Relaxed structures: P63mc AlN(11-20) on P41212 SiO2(101)

3 cells of AlN(11-20) on 2 of SiO2(101), with [0001] along [010]; the film is strained by +5.0% and −0.4% in the plane and −1.1% along its normal. The learned potential PET-MAD placed the film on the substrate, for up to three pairs of terminations. DFT then relaxed up to 6 Å on each side of the interface, with the rest of the substrate held and the rest of the film rigid, and the same atoms of each slab alone.

The interface (72 Al, 72 N, 80 O and 40 Si atoms), relaxed in r2SCAN+rVV10:
264
Lattice="4.9536 0 0 0 16.9154 0 0 0 51.2" pbc="T T F"
O 3.907 5.023 6.872
O 3.907 13.48 6.872
O 3.921 7.579 8.025
O 3.921 16.037 8.025
Si 4.208 5.911 8.087
Si 4.208 14.369 8.087
O 0.823 5.942 8.627
O 0.823 14.4 8.627
O 2.117 0.856 8.838
O 4.556 1.629 8.837
O 2.117 9.314 8.838
O 4.556 10.087 8.837
Si 1.109 2.041 8.944
Si 1.109 10.499 8.944
Si 3.637 0.254 9.073
Si 3.637 8.712 9.073
O 1.571 3.469 9.29
O 1.571 11.927 9.29
O 3.326 5.465 9.449
O 3.326 13.923 9.449
Si 1.78 5.123 9.581
Si 1.78 13.581 9.581
O 3.789 8.297 10.615
O 3.789 16.755 10.615
O 1.321 5.317 11.107
O 1.321 13.775 11.107
Si 3.987 0.318 12.153
O 3.653 1.9 12.155
Si 3.987 8.776 12.153
O 3.653 10.358 12.155
O 0.569 0.077 12.585
Si 0.964 4.868 12.595
O 0.569 8.535 12.585
Si 0.964 13.326 12.595
O 4.385 4.381 12.689
O 4.385 12.838 12.689
O 1.908 3.646 13.062
O 1.908 12.104 13.062
Si 3.441 3.158 13.155
O 3.046 7.95 13.165
Si 3.441 11.616 13.155
O 3.046 16.408 13.165
O 1.174 6.131 13.575
Si 1.513 7.708 13.599
O 1.174 14.589 13.575
Si 1.513 16.166 13.599
O 3.779 2.687 14.66
O 3.779 11.144 14.66
O 1.302 8.242 15.105
O 1.302 16.699 15.105
Si 3.989 3.22 16.166
O 3.651 4.797 16.191
Si 3.989 11.678 16.166
O 3.651 13.255 16.191
O 0.569 2.978 16.6
Si 0.964 7.77 16.61
O 0.569 11.436 16.6
Si 0.964 16.227 16.61
O 4.385 7.282 16.704
O 4.385 15.74 16.704
O 1.908 6.547 17.077
O 1.908 15.005 17.077
O 3.046 2.393 17.18
Si 3.441 6.06 17.17
O 3.046 10.851 17.18
Si 3.441 14.517 17.17
O 1.174 0.575 17.59
Si 1.513 2.152 17.614
O 1.174 9.033 17.59
Si 1.513 10.61 17.614
O 3.779 5.588 18.675
O 3.779 14.046 18.675
O 1.302 2.685 19.12
O 1.302 11.143 19.12
Si 3.989 6.121 20.181
O 3.651 7.698 20.206
Si 3.989 14.579 20.181
O 3.651 16.156 20.206
Si 0.964 2.213 20.626
O 0.569 5.88 20.615
Si 0.964 10.671 20.626
O 0.569 14.337 20.615
O 4.385 1.726 20.719
O 4.385 10.183 20.719
O 1.908 0.991 21.092
O 1.908 9.449 21.092
Si 3.441 0.503 21.185
O 3.046 5.295 21.195
Si 3.441 8.961 21.185
O 3.046 13.752 21.195
O 1.254 3.441 21.576
Si 1.467 5.028 21.645
O 1.163 11.932 21.613
Si 1.527 13.495 21.61
O 3.924 16.829 22.638
O 3.818 8.918 22.742
O 0.724 5.391 23.043
O 1.522 13.945 23.176
Si 4.215 0.297 24.188
O 3.888 1.857 24.257
O 0.876 8.581 24.34
Si 4.244 8.829 24.283
O 2.034 3.764 24.376
O 4.719 12.613 24.51
Si 0.802 4.784 24.571
Si 1.192 13.359 24.62
O 0.779 0.015 24.73
O 3.337 7.603 24.766
O 3.287 16.211 25.121
Si 3.176 2.98 25.203
O 1.182 6.13 25.333
Si 1.801 7.616 25.294
O 3.92 10.196 25.26
O 4.438 4.105 25.354
O 2.249 12.342 25.414
Si 3.827 11.817 25.597
O 1.144 14.569 25.676
Si 1.762 16.085 25.724
O 2.378 2.185 26.326
O 1.821 8.083 26.782
N 4.405 12.088 27.216
N 1.988 16.362 27.407
Al 1.448 1.394 27.576
Al 1.321 12.132 27.562
N 4.619 1.118 27.659
N 2.058 4.943 27.716
Al 3.747 10.274 27.722
Al 3.834 16.467 27.696
Al 3.838 5.032 27.791
Al 1.378 6.675 27.796
N 4.522 6.658 27.789
N 2.012 10.549 27.769
Al 3.794 13.301 28.908
N 1.891 13.365 28.855
N 4.395 15.141 28.889
Al 1.351 15.226 28.918
Al 3.928 2.096 29.09
N 4.504 3.875 29.138
Al 1.45 3.961 29.114
Al 1.404 9.429 29.116
N 4.466 9.444 29.14
N 2.036 2.104 29.17
Al 3.87 7.575 29.182
N 2.003 7.678 29.325
N 4.4 12.354 30.458
N 1.945 16.102 30.507
N 4.442 1.02 30.632
Al 1.395 1.085 30.608
Al 3.836 10.456 30.626
Al 1.373 12.323 30.554
Al 3.859 16.126 30.595
N 1.983 4.848 30.719
Al 3.884 4.836 30.68
Al 1.393 6.676 30.74
N 1.939 10.513 30.656
N 4.454 6.657 30.753
N 1.939 13.302 32.092
Al 3.858 13.277 32.109
N 4.423 15.125 32.105
Al 1.388 15.157 32.113
N 1.959 1.994 32.17
Al 3.862 2.002 32.162
Al 1.39 3.85 32.179
N 4.441 3.819 32.188
N 1.958 7.696 32.238
Al 3.85 7.656 32.197
Al 1.379 9.509 32.169
N 4.426 9.52 32.156
Al 1.381 1.045 33.692
N 4.425 1.031 33.693
N 1.949 4.838 33.692
Al 3.858 4.824 33.692
Al 1.381 6.684 33.692
N 4.425 6.669 33.693
N 1.949 10.476 33.692
Al 3.858 10.462 33.692
Al 1.381 12.322 33.692
N 4.425 12.308 33.693
N 1.949 16.115 33.692
Al 3.858 16.101 33.692
N 1.949 2.019 35.226
Al 3.858 2.004 35.226
Al 1.381 3.865 35.226
N 4.425 3.85 35.227
Al 3.858 7.643 35.226
N 1.949 7.657 35.226
Al 1.381 9.503 35.226
N 4.425 9.489 35.227
N 1.949 13.296 35.226
Al 3.858 13.281 35.226
Al 1.381 15.142 35.226
N 4.425 15.127 35.227
Al 1.381 1.045 36.76
N 4.425 1.031 36.761
N 1.949 4.838 36.76
Al 3.858 4.824 36.76
Al 1.381 6.684 36.76
N 4.425 6.669 36.761
N 1.949 10.476 36.76
Al 3.858 10.462 36.76
Al 1.381 12.322 36.76
N 4.425 12.308 36.761
N 1.949 16.115 36.76
Al 3.858 16.101 36.76
N 1.949 2.019 38.294
Al 3.858 2.004 38.294
Al 1.381 3.865 38.294
N 4.425 3.85 38.295
Al 3.858 7.643 38.294
N 1.949 7.657 38.294
Al 1.381 9.503 38.294
N 4.425 9.489 38.295
N 1.949 13.296 38.294
Al 3.858 13.281 38.294
Al 1.381 15.142 38.294
N 4.425 15.127 38.295
Al 1.381 1.044 39.824
N 4.428 1.027 39.825
N 1.951 4.841 39.825
Al 3.858 4.825 39.824
Al 1.381 6.683 39.824
N 4.428 6.666 39.825
N 1.951 10.48 39.825
Al 3.858 10.463 39.824
Al 1.381 12.321 39.824
N 4.428 12.304 39.825
N 1.951 16.118 39.825
Al 3.858 16.102 39.824
Al 3.861 2.007 41.337
Al 1.383 3.862 41.337
Al 3.861 7.645 41.337
Al 1.383 9.501 41.337
Al 3.861 13.284 41.337
Al 1.383 15.139 41.337
N 1.948 2.01 41.357
N 4.424 3.859 41.357
N 1.948 7.649 41.357
N 4.424 9.497 41.357
N 1.948 13.287 41.357
N 4.424 15.136 41.357
Al 1.391 1.033 42.942
N 4.438 1.027 42.908
N 1.962 4.84 42.909
Al 3.869 4.835 42.942
Al 1.391 6.671 42.942
N 4.438 6.666 42.908
N 1.962 10.479 42.909
Al 3.869 10.474 42.942
Al 1.391 12.31 42.942
N 4.438 12.304 42.908
N 1.962 16.117 42.909
Al 3.869 16.112 42.942
Al 3.769 2.187 44.206
Al 1.292 3.68 44.206
Al 3.769 7.825 44.206
Al 1.292 9.319 44.206
Al 3.769 13.464 44.206
Al 1.292 14.957 44.206
N 2.003 2.038 44.371
N 4.479 3.829 44.372
N 2.003 7.677 44.371
N 4.479 9.468 44.372
N 2.003 13.315 44.371
N 4.479 15.106 44.372

The strained slab of P63mc AlN(11-20) alone (72 Al and 72 N atoms), relaxed in r2SCAN+rVV10:
144
Lattice="4.9536 0 0 0 16.9154 0 0 0 30.24" pbc="T T F"
N 4.489 0.997 6.733
N 2.011 4.845 6.733
N 4.489 6.635 6.733
N 2.012 10.483 6.733
N 4.489 12.274 6.733
N 2.012 16.122 6.733
Al 1.305 0.853 6.898
Al 3.782 4.989 6.898
Al 1.305 6.492 6.898
Al 3.782 10.627 6.898
Al 1.305 12.13 6.898
Al 3.782 16.265 6.898
N 1.974 2.009 8.205
Al 3.88 2.001 8.167
Al 1.404 3.84 8.167
N 4.451 3.832 8.205
N 1.974 7.648 8.205
Al 3.88 7.64 8.167
Al 1.404 9.479 8.167
N 4.451 9.471 8.205
N 1.974 13.286 8.205
Al 3.881 13.278 8.167
Al 1.404 15.117 8.167
N 4.451 15.109 8.205
Al 1.395 1.03 9.768
N 4.437 1.024 9.754
N 1.96 4.818 9.753
Al 3.872 4.812 9.769
Al 1.395 6.668 9.768
N 4.437 6.662 9.754
N 1.96 10.457 9.753
Al 3.872 10.451 9.769
Al 1.395 12.306 9.768
N 4.437 12.301 9.754
N 1.96 16.095 9.753
Al 3.871 16.089 9.768
N 1.964 2.009 11.288
Al 3.871 1.991 11.282
N 4.441 3.833 11.288
Al 1.395 3.852 11.282
N 1.964 7.648 11.288
Al 3.871 7.629 11.282
Al 1.395 9.49 11.282
N 4.441 9.471 11.288
N 1.964 13.286 11.288
Al 3.871 13.268 11.282
Al 1.395 15.129 11.282
N 4.441 15.11 11.288
Al 1.393 1.032 12.819
N 4.437 1.018 12.819
N 1.962 4.825 12.819
Al 3.871 4.81 12.819
Al 1.393 6.671 12.819
N 4.437 6.656 12.819
Al 3.871 10.449 12.819
N 1.962 10.463 12.819
Al 1.393 12.309 12.819
N 4.437 12.295 12.819
N 1.962 16.102 12.819
Al 3.871 16.087 12.819
N 1.962 2.006 14.353
Al 3.871 1.991 14.353
N 4.437 3.837 14.353
Al 1.393 3.851 14.353
N 1.962 7.644 14.353
Al 3.871 7.63 14.353
Al 1.393 9.49 14.353
N 4.437 9.475 14.353
N 1.962 13.282 14.353
Al 3.871 13.268 14.353
Al 1.393 15.128 14.353
N 4.437 15.114 14.353
Al 1.393 1.032 15.887
N 4.437 1.018 15.887
N 1.962 4.825 15.887
Al 3.871 4.81 15.887
Al 1.393 6.671 15.887
N 4.437 6.656 15.887
Al 3.871 10.449 15.887
N 1.962 10.463 15.887
Al 1.393 12.309 15.887
N 4.437 12.295 15.887
N 1.962 16.102 15.887
Al 3.871 16.087 15.887
N 1.962 2.006 17.421
Al 3.871 1.991 17.421
N 4.437 3.837 17.421
Al 1.393 3.851 17.421
N 1.962 7.644 17.421
Al 3.871 7.63 17.421
Al 1.393 9.49 17.421
N 4.437 9.475 17.421
N 1.962 13.282 17.421
Al 3.871 13.268 17.421
Al 1.393 15.128 17.421
N 4.437 15.114 17.421
Al 1.394 1.031 18.951
N 4.44 1.014 18.952
N 1.964 4.828 18.952
Al 3.871 4.812 18.95
Al 1.394 6.67 18.951
N 4.44 6.652 18.952
N 1.964 10.466 18.952
Al 3.871 10.45 18.95
Al 1.394 12.308 18.951
N 4.44 12.291 18.952
N 1.964 16.105 18.952
Al 3.871 16.089 18.95
N 1.961 1.997 20.484
Al 3.873 1.993 20.464
Al 1.396 3.849 20.464
N 4.436 3.846 20.484
N 1.961 7.636 20.484
Al 3.873 7.632 20.464
Al 1.396 9.487 20.464
N 4.436 9.484 20.484
N 1.961 13.274 20.484
Al 3.873 13.27 20.464
Al 1.396 15.126 20.464
N 4.436 15.123 20.484
N 4.45 1.014 22.035
N 1.974 4.827 22.035
N 4.45 6.652 22.035
N 1.974 10.466 22.035
N 4.45 12.291 22.035
N 1.974 16.104 22.035
Al 1.404 1.02 22.069
Al 3.881 4.822 22.069
Al 1.404 6.658 22.069
Al 3.881 10.461 22.069
Al 1.404 12.296 22.069
Al 3.881 16.099 22.069
Al 3.782 2.174 23.332
Al 1.304 3.667 23.332
Al 3.782 7.812 23.332
Al 1.304 9.306 23.332
Al 3.782 13.451 23.332
Al 1.304 14.944 23.332
N 2.015 2.025 23.497
N 4.492 3.816 23.499
N 2.015 7.664 23.497
N 4.492 9.455 23.499
N 2.015 13.302 23.497
N 4.492 15.093 23.499
